Relaxed point defects in W60Zr8Bi8Cs (P4/mmm)

Each is one defect in a periodic cell, named by the atoms that it adds and removes. Nearby atoms may have rearranged, and its site needn't be the most stable one. Unless it was free, the lattice is the bulk crystal's, which may come from another functional.

One Cs vacancy (Bi16CsW120Zr16), relaxed in r2SCAN+rVV10:
153
Lattice="6.3484 6.3484 0 -6.3484 6.3484 0 0 0 37.0396" pbc="T T T"
W 0 0 0
W -3.174 3.174 0
W 0 3.174 0
W 3.174 3.174 0
W -3.174 6.348 0
W 0 6.348 0
W 3.174 6.348 0
W 0 9.523 0
W -1.587 1.587 1.576
W 1.587 1.587 1.576
W -4.761 4.761 1.576
W -1.587 4.761 1.576
W 1.587 4.761 1.576
W 4.761 4.761 1.576
W -1.587 7.935 1.576
W 1.587 7.935 1.576
W 0 0 3.155
W -3.174 3.174 3.155
W 0 3.174 3.155
W 3.174 3.174 3.155
W -3.174 6.348 3.155
W 0 6.348 3.155
W 3.174 6.348 3.155
W 0 9.522 3.155
W -1.587 1.587 4.726
W 1.587 1.587 4.726
W -4.761 4.761 4.726
W -1.587 4.761 4.726
W 1.587 4.761 4.726
W 4.761 4.761 4.726
W -1.587 7.935 4.726
W 1.587 7.935 4.726
W 0 0 6.314
W -3.174 3.174 6.314
W 0 3.174 6.314
W 3.174 3.174 6.314
W -3.174 6.348 6.314
W 0 6.348 6.314
W 3.174 6.348 6.314
W 0 9.523 6.314
W -1.587 1.587 7.861
W 1.587 1.587 7.861
W -4.761 4.761 7.861
W -1.587 4.761 7.862
W 1.587 4.761 7.862
W 4.761 4.761 7.861
W -1.587 7.936 7.862
W 1.587 7.936 7.862
W 0 0 9.478
W -3.174 3.174 9.478
W 0 3.173 9.478
W 3.174 3.174 9.478
W -3.175 6.348 9.478
W 0 6.348 9.478
W 3.175 6.348 9.478
W 0 9.524 9.478
W -1.587 1.587 10.981
W 1.587 1.587 10.981
W -4.762 4.762 10.981
W -1.588 4.761 10.98
W 1.588 4.761 10.98
W 4.762 4.762 10.981
W -1.588 7.936 10.98
W 1.588 7.936 10.98
Zr 0 6.348 12.848
Zr 0 0 12.867
Zr -3.174 3.174 12.858
Zr 0 3.162 12.856
Zr 3.174 3.174 12.858
Zr -3.186 6.348 12.856
Zr 3.186 6.348 12.856
Zr 0 9.535 12.856
Bi -1.597 4.751 15.211
Bi 1.597 4.751 15.211
Bi -1.597 7.946 15.211
Bi 1.597 7.946 15.211
Bi -1.581 1.581 15.273
Bi 1.581 1.581 15.273
Bi -4.767 4.767 15.273
Bi 4.767 4.767 15.273
Cs 0 6.348 18.52
Bi -1.581 1.581 21.767
Bi 1.581 1.581 21.767
Bi -4.767 4.767 21.767
Bi -1.597 4.751 21.828
Bi 1.597 4.751 21.828
Bi 4.767 4.767 21.767
Bi -1.597 7.946 21.828
Bi 1.597 7.946 21.828
Zr 0 0 24.172
Zr -3.174 3.174 24.182
Zr 0 3.162 24.183
Zr 3.174 3.174 24.182
Zr -3.186 6.348 24.183
Zr 0 6.348 24.191
Zr 3.186 6.348 24.183
Zr 0 9.535 24.183
W -1.587 1.587 26.058
W 1.587 1.587 26.058
W -4.762 4.762 26.058
W -1.588 4.761 26.06
W 1.588 4.761 26.06
W 4.762 4.762 26.058
W -1.588 7.936 26.06
W 1.588 7.936 26.06
W 0 0 27.562
W -3.174 3.174 27.562
W 0 3.173 27.562
W 3.174 3.174 27.562
W -3.175 6.348 27.562
W 0 6.348 27.561
W 3.175 6.348 27.562
W 0 9.524 27.562
W -1.587 1.587 29.178
W 1.587 1.587 29.178
W -4.761 4.761 29.178
W -1.587 4.761 29.178
W 1.587 4.761 29.178
W 4.761 4.761 29.178
W -1.587 7.936 29.178
W 1.587 7.936 29.178
W 0 0 30.726
W -3.174 3.174 30.726
W 0 3.174 30.726
W 3.174 3.174 30.726
W -3.174 6.348 30.726
W 0 6.348 30.726
W 3.174 6.348 30.726
W 0 9.523 30.726
W -1.587 1.587 32.313
W 1.587 1.587 32.313
W -4.761 4.761 32.313
W -1.587 4.761 32.313
W 1.587 4.761 32.313
W 4.761 4.761 32.313
W -1.587 7.935 32.313
W 1.587 7.935 32.313
W 0 0 33.885
W -3.174 3.174 33.884
W 0 3.174 33.884
W 3.174 3.174 33.884
W -3.174 6.348 33.884
W 0 6.348 33.884
W 3.174 6.348 33.884
W 0 9.522 33.884
W -1.587 1.587 35.464
W 1.587 1.587 35.464
W -4.761 4.761 35.464
W -1.587 4.761 35.464
W 1.587 4.761 35.464
W 4.761 4.761 35.464
W -1.587 7.935 35.464
W 1.587 7.935 35.464
